Relaxed structures from a DFT study of the reaction Ca* + BCl3(g) → [1 B in Ca's place, with 1 Cl adsorbed]* + CaCl2(g) at a top Ca atom (originally bonded to 5 O) on bare CaO(100)

They can include metastable forms and reference structures, such as a clean host or a free molecule. Learned potentials proposed many of the starting structures, and made any amorphous part.

A slab (BCa47ClO48), relaxed in r2SCAN+rVV10 with the first 24 atoms held:
97
Lattice="12.1866 0 0 4.6871 11.2492 0 0 0 27.5" pbc="T T F"
O 0 0.001 6.023
Ca 9.844 0.47 6
O 7.499 0.938 6.024
Ca 5.157 1.407 6
O 2.812 1.876 6.024
Ca 12.656 2.345 6
O 10.311 2.813 6.023
Ca 7.969 3.282 6
O 5.623 3.75 6.023
Ca 3.282 4.218 6.001
O 13.123 4.688 6.023
Ca 10.781 5.157 6.001
O 8.436 5.625 6.024
Ca 6.093 6.094 6
O 3.749 6.563 6.024
Ca 13.593 7.032 6
O 11.249 7.5 6.023
Ca 8.906 7.969 6
O 6.562 8.437 6.024
Ca 4.219 8.906 6.001
O 14.061 9.375 6.024
Ca 11.718 9.844 6
O 9.374 10.313 6.023
Ca 7.031 10.781 6
O 9.834 0.467 8.336
Ca 7.486 0.911 8.347
O 5.159 1.416 8.346
O 7.971 3.302 8.327
O 3.283 4.223 8.349
Ca 13.159 4.682 8.348
O 10.769 5.16 8.331
Ca 8.435 5.635 8.324
O 13.584 7.024 8.348
O 11.713 9.847 8.345
Ca 2.809 1.87 8.383
O 12.655 2.353 8.353
Ca 10.325 2.79 8.351
Ca 5.608 3.761 8.361
O 6.125 6.088 8.371
Ca 3.754 6.573 8.382
Ca 11.247 7.524 8.36
O 8.899 7.943 8.364
Ca 6.56 8.437 8.386
O 4.219 8.906 8.352
Ca 14.066 9.371 8.372
Ca 9.36 10.321 8.379
O 7.027 10.782 8.353
Ca 4.691 11.244 8.374
Ca 7.934 3.175 10.623
Ca 10.9 5.144 10.622
O 10.29 2.821 10.733
O 11.227 7.495 10.747
O 9.369 10.353 10.748
O 12.187 0.003 10.77
Ca 9.838 0.461 10.76
O 7.49 0.945 10.78
Ca 5.154 1.435 10.787
O 2.802 1.897 10.787
Ca 12.629 2.33 10.796
O 5.651 3.772 10.758
Ca 3.311 4.229 10.774
O 13.13 4.686 10.788
Ca 6.074 6.099 10.848
O 3.717 6.574 10.755
Ca 13.576 7.052 10.771
Ca 8.9 8.01 10.824
O 6.572 8.414 10.776
Ca 4.223 8.905 10.79
O 14.041 9.364 10.765
Ca 11.697 9.854 10.766
Ca 7.022 10.782 10.793
O 8.558 5.565 11.024
B 8.912 4.986 12.291
O 8.143 3.945 12.747
O 10.182 5.221 12.817
O 9.816 0.453 13.02
O 8.909 8.25 13.05
O 5.195 1.507 13.084
Ca 2.846 1.911 13.149
O 12.557 2.436 13.132
O 3.239 4.24 13.101
Ca 13.222 4.666 13.122
O 5.824 6.176 13.066
O 13.439 6.987 13.104
Ca 11.061 7.539 13.124
O 4.15 8.942 13.102
Ca 14.022 9.367 13.133
O 11.691 9.841 13.092
O 6.995 10.869 13.104
Ca 16.861 11.23 13.15
Ca 5.75 3.911 13.212
Ca 3.682 6.611 13.155
Ca 6.622 8.33 13.193
Ca 9.327 10.401 13.152
Ca 7.458 0.803 13.267
Ca 10.204 2.724 13.296
Cl 8.263 2.27 15.391

A slab (BCa47ClO48), relaxed in r2SCAN+rVV10 with the first 24 atoms held:
97
Lattice="12.1866 0 0 4.6871 11.2492 0 0 0 27.5" pbc="T T F"
O 0 0.001 6.023
Ca 9.844 0.47 6
O 7.499 0.938 6.024
Ca 5.157 1.407 6
O 2.812 1.876 6.024
Ca 12.656 2.345 6
O 10.311 2.813 6.023
Ca 7.969 3.282 6
O 5.623 3.75 6.023
Ca 3.282 4.218 6.001
O 13.123 4.688 6.023
Ca 10.781 5.157 6.001
O 8.436 5.625 6.024
Ca 6.093 6.094 6
O 3.749 6.563 6.024
Ca 13.593 7.032 6
O 11.249 7.5 6.023
Ca 8.906 7.969 6
O 6.562 8.437 6.024
Ca 4.219 8.906 6.001
O 14.061 9.375 6.024
Ca 11.718 9.844 6
O 9.374 10.313 6.023
Ca 7.031 10.781 6
O 9.842 0.465 8.345
Ca 13.159 4.678 8.347
O 10.768 5.154 8.325
Ca 8.431 5.618 8.325
O 13.585 7.023 8.348
Ca 11.264 7.514 8.345
O 8.896 7.952 8.327
O 11.707 9.844 8.332
Ca 7.496 0.939 8.373
O 5.151 1.412 8.353
Ca 2.809 1.873 8.381
O 12.653 2.35 8.354
Ca 10.305 2.786 8.359
O 7.975 3.309 8.36
Ca 5.628 3.756 8.382
O 3.284 4.22 8.352
O 6.124 6.091 8.374
Ca 3.75 6.566 8.386
Ca 6.539 8.44 8.367
O 4.218 8.905 8.351
Ca 14.065 9.374 8.372
Ca 9.371 10.347 8.35
O 7.032 10.778 8.35
Ca 4.689 11.245 8.375
Ca 10.894 5.113 10.611
Ca 8.907 8.08 10.624
O 7.483 0.916 10.735
O 10.308 2.814 10.749
O 11.211 7.491 10.719
Ca 9.831 0.455 10.767
Ca 5.154 1.425 10.787
O 2.802 1.884 10.782
Ca 12.644 2.319 10.783
Ca 7.957 3.246 10.818
O 5.647 3.776 10.773
Ca 3.308 4.227 10.779
O 13.125 4.682 10.785
O 3.71 6.571 10.761
Ca 13.555 7.052 10.779
O 6.578 8.422 10.772
Ca 4.226 8.897 10.797
O 14.054 9.364 10.771
Ca 11.698 9.838 10.752
O 9.356 10.315 10.789
Ca 7.018 10.772 10.801
O 16.866 11.247 10.78
Ca 6.074 6.109 10.854
O 8.571 5.618 11.008
B 9.116 6.012 12.277
O 8.799 7.263 12.736
O 10.203 5.312 12.803
O 7.889 3.031 13.044
O 11.681 9.817 13.022
O 9.824 0.446 13.086
Ca 7.465 0.877 13.144
O 5.101 1.426 13.109
Ca 2.804 1.899 13.145
O 12.573 2.419 13.112
Ca 10.142 2.821 13.117
O 3.196 4.216 13.098
Ca 13.199 4.662 13.116
O 5.811 6.132 13.073
O 13.429 6.995 13.124
O 4.172 8.909 13.111
Ca 14.03 9.38 13.13
O 7.022 10.77 13.088
Ca 5.745 3.829 13.196
Ca 3.672 6.582 13.162
Ca 6.608 8.252 13.233
Ca 16.862 11.225 13.158
Ca 11.148 7.605 13.293
Ca 9.355 10.47 13.266
Cl 9.404 8.776 15.361

A slab (BCa47ClO48), relaxed in r2SCAN+rVV10 with the first 24 atoms held:
97
Lattice="12.1866 0 0 4.6871 11.2492 0 0 0 27.5" pbc="T T F"
O 0 0.001 6.023
Ca 9.844 0.47 6
O 7.499 0.938 6.024
Ca 5.157 1.407 6
O 2.812 1.876 6.024
Ca 12.656 2.345 6
O 10.311 2.813 6.023
Ca 7.969 3.282 6
O 5.623 3.75 6.023
Ca 3.282 4.218 6.001
O 13.123 4.688 6.023
Ca 10.781 5.157 6.001
O 8.436 5.625 6.024
Ca 6.093 6.094 6
O 3.749 6.563 6.024
Ca 13.593 7.032 6
O 11.249 7.5 6.023
Ca 8.906 7.969 6
O 6.562 8.437 6.024
Ca 4.219 8.906 6.001
O 14.061 9.375 6.024
Ca 11.718 9.844 6
O 9.374 10.313 6.023
Ca 7.031 10.781 6
O 5.168 1.403 8.322
O 12.655 2.345 8.349
O 7.98 3.303 8.345
Ca 5.608 3.741 8.343
O 3.28 4.232 8.323
Ca 8.438 5.625 8.302
O 6.117 6.099 8.346
O 7.033 10.781 8.349
Ca 0.006 0.006 8.375
O 9.846 0.477 8.354
Ca 7.502 0.91 8.352
Ca 2.81 1.874 8.364
Ca 10.334 2.813 8.374
Ca 13.121 4.689 8.377
O 10.74 5.162 8.371
Ca 3.723 6.577 8.353
O 13.589 7.037 8.351
Ca 11.241 7.495 8.384
O 8.895 7.928 8.375
Ca 6.57 8.458 8.376
O 4.224 8.907 8.354
Ca 14.066 9.38 8.379
O 11.721 9.838 8.352
Ca 9.373 10.309 8.379
Ca 5.147 1.429 10.739
Ca 7.94 3.183 10.661
O 5.647 3.764 10.681
Ca 3.299 4.201 10.738
O 13.14 4.694 10.736
Ca 5.991 6.108 10.662
O 9.385 10.325 10.737
O 0.011 0.006 10.786
Ca 9.875 0.48 10.782
O 7.533 0.93 10.768
O 2.824 1.881 10.756
Ca 12.693 2.355 10.789
O 10.296 2.836 10.78
O 3.756 6.594 10.77
Ca 13.569 7.03 10.772
O 11.215 7.477 10.776
O 6.574 8.415 10.782
Ca 4.241 8.929 10.784
O 14.073 9.382 10.783
Ca 11.708 9.821 10.772
Ca 7.056 10.811 10.79
Ca 10.805 5.15 10.85
Ca 8.908 7.994 10.853
O 8.28 5.52 11.198
B 7.679 5.119 12.437
O 7.944 3.837 12.919
O 6.597 5.855 12.92
O 5.297 1.431 12.973
O 3.357 4.337 12.973
O 9.835 0.55 13.111
Ca 7.509 0.836 13.108
O 12.69 2.348 13.101
Ca 10.384 2.97 13.148
O 11.06 5.129 13.069
Ca 3.658 6.61 13.109
O 13.655 7.076 13.092
O 8.987 8.239 13.066
Ca 6.731 8.447 13.149
O 4.296 8.863 13.115
Ca 14.061 9.376 13.139
O 11.783 9.883 13.092
O 7.048 10.811 13.104
Ca 0.033 0.024 13.158
Ca 13.22 4.691 13.163
Ca 11.136 7.426 13.196
Ca 9.413 10.399 13.164
Ca 2.848 1.898 13.311
Ca 5.492 3.661 13.385
Cl 4.145 2.759 15.669

A slab (BCa47ClO48), relaxed in r2SCAN+rVV10 with the first 24 atoms held:
97
Lattice="12.1866 0 0 4.6871 11.2492 0 0 0 27.5" pbc="T T F"
O 0 0.001 6.023
Ca 9.844 0.47 6
O 7.499 0.938 6.024
Ca 5.157 1.407 6
O 2.812 1.876 6.024
Ca 12.656 2.345 6
O 10.311 2.813 6.023
Ca 7.969 3.282 6
O 5.623 3.75 6.023
Ca 3.282 4.218 6.001
O 13.123 4.688 6.023
Ca 10.781 5.157 6.001
O 8.436 5.625 6.024
Ca 6.093 6.094 6
O 3.749 6.563 6.024
Ca 13.593 7.032 6
O 11.249 7.5 6.023
Ca 8.906 7.969 6
O 6.562 8.437 6.024
Ca 4.219 8.906 6.001
O 14.061 9.375 6.024
Ca 11.718 9.844 6
O 9.374 10.313 6.023
Ca 7.031 10.781 6
O 9.839 0.47 8.348
O 10.757 5.157 8.347
Ca 8.427 5.622 8.312
O 13.583 7.02 8.323
O 8.899 7.95 8.34
O 4.219 8.908 8.329
O 11.706 9.845 8.344
Ca 12.183 -0.001 8.371
Ca 7.501 0.942 8.382
O 5.155 1.41 8.357
Ca 2.809 1.877 8.383
O 12.65 2.348 8.35
Ca 10.303 2.789 8.372
O 7.977 3.316 8.375
Ca 5.629 3.758 8.386
O 3.286 4.212 8.35
Ca 13.156 4.673 8.352
O 6.132 6.087 8.367
Ca 3.755 6.56 8.368
Ca 11.266 7.512 8.351
Ca 6.537 8.437 8.366
Ca 14.064 9.376 8.365
Ca 9.376 10.344 8.355
O 7.035 10.776 8.356
Ca 10.882 5.117 10.646
Ca 8.898 8.069 10.641
O 3.722 6.561 10.703
Ca 13.617 7.038 10.736
O 11.216 7.491 10.729
O 12.184 0.01 10.768
Ca 9.832 0.435 10.79
O 7.485 0.912 10.755
Ca 5.16 1.437 10.78
O 2.807 1.87 10.789
Ca 12.642 2.321 10.782
O 10.295 2.831 10.775
O 5.653 3.773 10.783
Ca 3.311 4.244 10.796
O 13.117 4.655 10.768
O 6.585 8.419 10.758
Ca 4.188 8.888 10.759
O 14.045 9.368 10.754
Ca 11.742 9.834 10.765
O 9.362 10.31 10.792
Ca 6.998 10.774 10.783
Ca 7.956 3.259 10.853
Ca 6.027 6.11 10.866
O 8.558 5.707 11.142
B 9.137 6.094 12.39
O 10.217 5.358 12.878
O 8.882 7.376 12.876
O 13.445 6.907 12.963
O 4.244 8.946 12.991
O 9.827 0.437 13.103
O 5.101 1.359 13.101
Ca 2.817 1.879 13.147
O 12.583 2.392 13.109
Ca 10.145 2.805 13.142
O 7.884 3.016 13.072
O 3.228 4.175 13.115
Ca 13.241 4.633 13.119
O 5.783 6.133 13.084
Ca 11.321 7.529 13.12
Ca 6.469 8.293 13.14
O 11.613 9.773 13.099
Ca 9.361 10.425 13.12
O 7.06 10.708 13.112
Ca 7.472 0.86 13.162
Ca 5.726 3.848 13.211
Ca 16.853 11.225 13.156
Ca 14.113 9.333 13.32
Ca 3.634 6.623 13.386
Cl 14.787 8.008 15.664
